Relaxed surfaces of ZnGa2GeN4 (I-42m)

Miller indices refer to the conventional cell with roughly a = 4.6 Å, c = 9.0 Å. A slab's termination, or an adsorbate's site, needn't be the most stable one. Unless it was free, the lattice is the bulk crystal's, which may come from another functional.

A (110) slab (8 Ga, 4 Ge, 16 N and 4 Zn atoms), relaxed in r2SCAN with the first 16 atoms held:
32
Lattice="5.4672 0 0 -1.7234 5.1884 0 0 0 25.2391" pbc="T T F"
Ge 0 0 10.169
N 1.777 0.564 10.169
Zn 1.872 2.594 10.169
N 3.768 3.325 10.169
N 4.567 0.65 11.666
Ga 2.734 0 11.769
Ga -0.862 2.594 11.769
N 0.971 3.244 11.871
Zn 0 0 13.368
N 1.896 0.73 13.368
Ge 1.872 2.594 13.368
N 3.649 3.158 13.368
N 0.971 3.244 14.865
Ga 2.734 0 14.968
Ga -0.862 2.594 14.968
N 4.567 0.65 15.07
N 1.87 0.722 6.959
N 3.648 3.186 6.959
Zn -1.563 5.073 7.118
Ge 2.058 2.46 7.205
N 0.94 3.267 8.425
Ga 2.743 0.004 8.53
Ga 4.605 2.584 8.53
N 4.558 0.656 8.67
N 1.769 0.586 16.582
N 3.745 3.325 16.582
Ge -1.721 5.187 16.593
Zn 1.87 2.596 16.658
Ga -0.655 2.51 17.98
Ga 1.155 5.019 17.98
N 4.555 0.658 18.069
N 0.962 3.251 18.375

A (102) slab (14 Ga, 7 Ge, 28 N and 7 Zn atoms), relaxed in r2SCAN:
56
Lattice="4.5242 0 0 0 12.6687 0 0 0 23.544" pbc="T T F"
N 1.19 1.635 6.92
N 0.987 4.794 6.894
Zn 0.21 0.023 7.136
N 1.033 7.843 7.071
N 1.159 11.009 7.059
Ga 0.205 3.131 7.204
Ge 0.171 6.293 7.28
Ga 0.171 9.49 7.279
Ga 2.231 1.54 8.512
N 3.276 9.509 8.545
Ge 2.229 11.076 8.542
N 3.422 3.09 8.649
Zn 2.243 4.691 8.562
N 3.401 6.342 8.582
Ga 2.256 7.89 8.604
N 3.304 12.584 8.611
N 1.041 1.569 10.134
N 1.189 11.077 10.133
Ge 4.491 3.082 10.201
N 1.028 4.631 10.234
Ga 4.498 6.252 10.242
N 1.166 7.795 10.236
Zn 4.506 9.462 10.205
Ga 4.498 12.612 10.167
N 3.439 3.123 11.737
N 3.278 6.286 11.736
Zn 2.224 1.487 11.772
Ga 2.226 4.631 11.78
Ge 2.225 7.822 11.772
N 3.278 9.358 11.808
Ga 2.226 11.012 11.764
N 3.439 12.521 11.807
Zn 4.506 6.181 13.339
N 1.166 7.848 13.308
Ga 4.498 9.391 13.302
N 1.028 11.013 13.31
Ge 4.491 12.561 13.343
N 1.041 1.406 13.41
Ga 4.498 3.031 13.377
N 1.189 4.567 13.411
N 3.304 3.06 14.933
Ga 2.256 7.753 14.94
N 3.422 12.553 14.895
Ga 2.231 1.435 15.032
Ge 2.229 4.568 15.002
N 3.276 6.134 14.999
N 3.401 9.301 14.962
Zn 2.243 10.953 14.983
Ga 0.171 6.153 16.265
Ge 0.171 9.351 16.264
Ga 0.205 12.512 16.34
Zn 0.21 2.952 16.408
N 1.159 4.635 16.485
N 1.033 7.801 16.473
N 1.19 1.34 16.624
N 0.987 10.849 16.65

A (112) slab (16 Ga, 8 Ge, 32 N and 8 Zn atoms), relaxed in r2SCAN with the first 24 atoms held:
64
Lattice="5.4672 0 0 0 12.7962 0 0 0 24.3169" pbc="T T F"
Zn 1.723 0 11.428
Ga 4.457 1.6 11.428
Ge 1.723 3.199 11.428
Ga 4.457 4.799 11.428
Zn 1.723 6.398 11.428
Ga 4.457 7.998 11.428
Ge 1.723 9.597 11.428
Ga 4.457 11.197 11.428
N 5.414 3.199 11.992
N 5.414 9.597 11.992
N 2.624 1.702 12.078
N 2.624 4.696 12.078
N 2.624 8.1 12.078
N 2.624 11.094 12.078
N 5.294 0 12.158
N 5.294 6.398 12.158
Ge 5.319 0 14.022
Ga 2.585 1.6 14.022
Zn 5.319 3.199 14.022
Ga 2.585 4.799 14.022
Ge 5.319 6.398 14.022
Ga 2.585 7.998 14.022
Zn 5.319 9.597 14.022
Ga 2.585 11.197 14.022
N 5.376 0 7.559
Ge 3.674 6.398 8.384
Ga 0.831 1.383 8.712
Ga 0.831 11.413 8.712
Ge 3.902 0 8.764
Zn 3.608 3.203 9.104
Ga 0.855 4.813 9.096
Ga 0.855 7.983 9.096
Zn 3.608 9.594 9.104
N 1.848 6.398 9.221
N 2.089 0 9.282
N 1.676 3.137 9.394
N 4.483 4.909 9.418
N 4.483 7.887 9.418
N 1.676 9.659 9.394
N 4.542 1.581 9.541
N 4.542 11.216 9.541
N 3.54 6.398 14.448
N 3.54 0 14.542
N 0.751 4.889 14.613
N 0.751 7.908 14.613
N 0.766 1.474 14.657
N 3.413 3.191 14.678
N 3.413 9.605 14.678
N 0.766 11.322 14.657
Ga 0.516 1.967 16.528
Ga 0.516 10.829 16.528
Zn 3.775 0 16.648
Ge 3.381 3.223 16.624
Ge 3.381 9.573 16.624
Ga 0.674 4.831 16.679
Ga 0.674 7.965 16.679
N 1.645 3.241 17.144
N 4.299 4.722 17.086
N 4.299 8.074 17.086
N 1.645 9.555 17.144
N 4.276 1.719 17.159
N 1.515 6.398 17.22
Zn 3.407 6.398 17.181
N 4.276 11.077 17.159

A (112) slab (16 Ga, 8 Ge, 32 N and 8 Zn atoms), relaxed in r2SCAN with the first 24 atoms held:
64
Lattice="5.4672 0 0 0 12.7962 0 0 0 24.3169" pbc="T T F"
Zn 1.723 0 11.428
Ga 4.457 1.6 11.428
Ge 1.723 3.199 11.428
Ga 4.457 4.799 11.428
Zn 1.723 6.398 11.428
Ga 4.457 7.998 11.428
Ge 1.723 9.597 11.428
Ga 4.457 11.197 11.428
N 5.414 3.199 11.992
N 5.414 9.597 11.992
N 2.624 1.702 12.078
N 2.624 4.696 12.078
N 2.624 8.1 12.078
N 2.624 11.094 12.078
N 5.294 0 12.158
N 5.294 6.398 12.158
Ge 5.319 0 14.022
Ga 2.585 1.6 14.022
Zn 5.319 3.199 14.022
Ga 2.585 4.799 14.022
Ge 5.319 6.398 14.022
Ga 2.585 7.998 14.022
Zn 5.319 9.597 14.022
Ga 2.585 11.197 14.022
N 5.378 0 7.558
Ge 3.674 6.398 8.384
Ga 0.831 1.383 8.711
Ga 0.831 11.413 8.711
Ge 3.903 0 8.762
Zn 3.609 3.202 9.105
Ga 0.855 4.813 9.096
Ga 0.855 7.983 9.096
Zn 3.609 9.594 9.105
N 1.849 6.398 9.223
N 2.09 0 9.281
N 1.677 3.137 9.393
N 4.483 4.909 9.418
N 4.483 7.887 9.418
N 1.677 9.659 9.393
N 4.542 1.58 9.541
N 4.542 11.216 9.541
N 3.539 0 14.542
N 3.539 6.398 14.457
N 0.751 4.887 14.611
N 0.751 7.909 14.611
N 0.767 1.474 14.656
N 3.414 3.191 14.675
N 3.414 9.606 14.675
N 0.767 11.322 14.656
Ga 0.524 1.964 16.53
Ga 0.524 10.832 16.53
Zn 3.778 0 16.646
Ge 3.39 3.221 16.621
Ge 3.39 9.575 16.621
Ga 0.686 4.823 16.689
Ga 0.686 7.973 16.689
N 1.657 3.234 17.145
N 4.315 4.713 17.08
Zn 3.429 6.398 17.095
N 4.315 8.083 17.08
N 1.657 9.562 17.145
N 4.283 1.716 17.157
N 1.534 6.398 17.178
N 4.283 11.08 17.157

A (103) slab (20 Ga, 10 Ge, 40 N and 10 Zn atoms), relaxed in r2SCAN with the first 30 atoms held:
80
Lattice="8.4158 0 0 2.4321 8.7153 0 0 0 26.312" pbc="T T F"
N 7.119 1.461 10.953
N 8.335 5.819 10.953
Ga 8.879 2.219 11.3
Ga 10.095 6.577 11.3
N 1.732 0.766 11.568
N 2.948 5.124 11.568
Ge 3.455 1.384 11.919
Ge 4.671 5.742 11.919
N 5.825 4.321 12.27
N 7.041 8.678 12.27
Ga 6.447 0.549 12.537
Ga 7.663 4.907 12.537
N 8.776 3.347 12.884
N 9.992 7.705 12.884
Zn 2.239 4.072 13.156
Zn 3.455 8.43 13.156
N 3.471 2.479 13.428
N 4.687 6.837 13.428
Ga 5.231 3.237 13.775
Ga 6.447 7.595 13.775
N 6.5 1.784 14.042
N 7.716 6.142 14.042
Ge 8.223 2.402 14.393
Ge 9.439 6.76 14.393
N 0.961 0.981 14.744
N 2.177 5.339 14.744
Ga 2.799 1.567 15.012
Ga 4.015 5.925 15.012
N 3.912 0.007 15.359
N 5.128 4.365 15.359
Ge 4.436 7.712 7.261
N 5.907 6.667 7.36
N 4.338 3.064 7.722
N 7.485 1.434 7.889
Ga 6.242 2.836 7.899
N 8.941 5.741 7.943
Ga 7.649 7.078 7.857
Zn 2.376 6.251 8.088
Zn 0.89 1.911 8.321
N 2.275 0.496 8.409
N 3.864 4.34 8.45
Ga 3.984 1.367 8.778
Ga 5.355 5.49 8.824
N 7.726 8.58 9.03
N 6.691 4.173 9.161
Ge 7.062 0.404 9.367
Ge 8.417 4.751 9.4
N 2.26 7.664 9.729
N 1.106 3.293 9.763
Ga 2.946 3.847 10.075
Ga 4.086 8.254 10.08
N 5.196 6.689 10.394
N 4.025 2.31 10.476
Zn 5.907 3.058 10.719
Zn 7.09 7.429 10.681
Zn 5.801 0.752 15.634
Zn 7.005 5.084 15.588
N 8.24 3.48 15.837
N 9.451 7.838 15.922
Ga 2.779 8.616 16.222
Ga 1.544 4.249 16.261
N 2.876 2.84 16.562
N 4.027 7.161 16.559
Ge 5.763 7.817 16.91
Ge 4.605 3.481 16.95
N 6.917 6.427 17.143
N 5.839 2.089 17.29
Ga 7.73 2.668 17.528
Ga 8.745 6.852 17.505
N 0.32 1.036 17.887
N 9.375 5.09 17.896
Zn 2.206 1.588 17.953
Zn 3.497 6.069 18.261
N 3.451 0.2 18.377
Ga 5.227 0.706 18.448
N 4.732 4.587 18.429
Ga 6.553 5.082 18.424
N 8.29 4.269 18.592
N 8.915 8.155 18.957
Ge 10.71 8.308 19.042
